Relaxed point defects in GaInAs2 (P-4m2)

Each is one defect in a periodic cell, named by the atoms that it adds and removes. Nearby atoms may have rearranged, and its site needn't be the most stable one. Unless it was free, the lattice is the bulk crystal's, which may come from another functional.

One Ga vacancy (As32Ga15In16, net moment 1.5 μB), relaxed in r2SCAN+rVV10:
63
Lattice="0 0 11.7936 -8.2725 -8.2725 -5.8968 8.2725 -8.2725 5.8968" pbc="T T T"
As -6.216 -8.272 -1.393
As -2.075 -8.272 -1.358
As -2.065 -12.411 -1.346
As -2.065 -4.134 -1.346
Ga 0 -12.451 0.043
Ga -4.157 -8.272 -0.007
Ga -4.146 -4.146 0
Ga 0 -4.094 0.043
As 0 -14.628 1.162
As 0 -1.916 1.162
As -4.162 -10.329 1.374
As 0 -10.341 1.356
As -4.162 -6.216 1.374
As 0 -6.204 1.356
In -1.984 -14.485 2.866
In 1.984 -14.485 2.866
In -2.072 -10.344 2.948
In 2.072 -10.344 2.948
In -2.072 -6.201 2.948
In 2.072 -6.201 2.948
In -1.984 -2.06 2.866
In 1.984 -2.06 2.866
In -6.213 -10.257 3.03
In -6.213 -6.288 3.03
As -2.057 -12.434 4.523
As 2.057 -12.434 4.523
As -2.068 -8.272 4.541
As 2.068 -8.272 4.541
As -2.057 -4.111 4.523
As 2.057 -4.111 4.523
As -6.356 -8.272 4.735
As 6.356 -8.272 4.735
Ga 0 -12.43 5.904
Ga -4.179 -8.272 5.853
Ga 0 -8.272 5.904
Ga 4.179 -8.272 5.853
Ga -4.127 -4.127 5.897
Ga 0 -4.115 5.904
Ga 4.127 -4.127 5.897
Ga 0 0 5.897
As -4.139 -10.338 7.243
As 4.139 -10.338 7.243
As -4.139 -6.207 7.243
As 4.139 -6.207 7.243
As 0 -14.489 7.289
As 0 -10.347 7.255
As 0 -6.198 7.255
As 0 -2.056 7.289
In -2.082 -10.355 8.845
In 2.082 -10.355 8.845
In -2.082 -6.19 8.845
In 2.082 -6.19 8.845
As 2.065 -12.411 10.448
As 2.075 -8.272 10.435
As 6.216 -8.272 10.401
As 2.065 -4.134 10.448
Ga 0 -8.272 11.786
Ga 4.157 -8.272 11.787
Ga 4.146 -4.146 11.794
As 4.162 -10.329 13.168
As 4.162 -6.216 13.168
In 6.213 -10.257 14.824
In 6.213 -6.288 14.824
